Computed properties of Y2GaGe (Amm2)

Y2GaGe was derived from Ca2GaGe (Amm2; itself a constructed crystal) by replacing Ca by Y.

Structure relaxed by r2SCAN in our DFT code. Relaxed separately: PBEsol (our DFT code).

Computing times, on virtual CPUs of a shared AMD EPYC server
Method | k-points | One run
r2SCAN (our DFT code) | 9×9×9 | 74 s on 1 CPU
PBEsol (our DFT code) | 9×9×9 | 43 s on 1 CPU
MN12-L (VASP) | 9×9×9 | not given
SCAN (VASP) | 9×9×9 | not given
HSE06 (our DFT code) | 7×7×7 | 1.8 min on 2 CPUs
One run is the wall time to compute the 4-atom cell from scratch, at fixed geometry with those k-points, plus any analysis of its bands, orbitals and charges, which differs between methods.

The plasma energy is the unscreened one, from the bands' slopes on the Fermi surface, which was sampled on a fine grid of its own, and not on the k-mesh. It is not the plasmon's energy, which is shifted by transitions between bands. Among metals that have been measured, Drude fits to optical data mostly come within 10% of such values for simple and noble metals. They are up to about 40% lower for transition metals and their compounds, and lower still for strongly correlated ones. The mean over directions is a root mean square. The resistivity is only the part that phonons cause in a perfect, ordered crystal, by the Boltzmann equation with harmonic phonons and no thermal expansion. In tests, half of 74 compounds measured 1.1 to 2 times r2SCAN's value, or 1.2 to 2.1 times PBEsol's, in part from their defects. A quarter measured more, carbides often several times as much, and a few about a third less than was computed. The mean over directions is the inverse of the mean conductivity, and is near a polycrystal's value.

data_Y2GaGe
_symmetry_space_group_name_H-M 'Amm2'
_symmetry_Int_Tables_number 38
_cell_length_a 3.987
_cell_length_b 4.326
_cell_length_c 10.774
_cell_angle_alpha 90
_cell_angle_beta 90
_cell_angle_gamma 90
loop_
_atom_site_label
_atom_site_fract_x
_atom_site_fract_y
_atom_site_fract_z
Y1 0 0 0.0004
Y2 0.5 0 0.7215
Ga1 0 0 0.2819
Ge1 0.5 0 0.4389

Property | Method and value
Formation energy (eV/atom) | r2SCAN gives −0.931, PBEsol gives −0.877
Volume per atom (Å³) | r2SCAN gives 23.23, PBEsol gives 22.53
Resistivity from phonons at 300 K (mean over directions), in μΩ cm | r2SCAN gives 37.8, PBEsol gives 35.5
Drude plasma energy (mean over directions), in eV | r2SCAN gives 3.39, PBEsol gives 3.28

It has no band gap in r2SCAN, and the states at the Fermi level are mainly Y d. It has none in HSE06 either.

At 0 K, r2SCAN finds no imaginary vibration in a supercell of 108 atoms.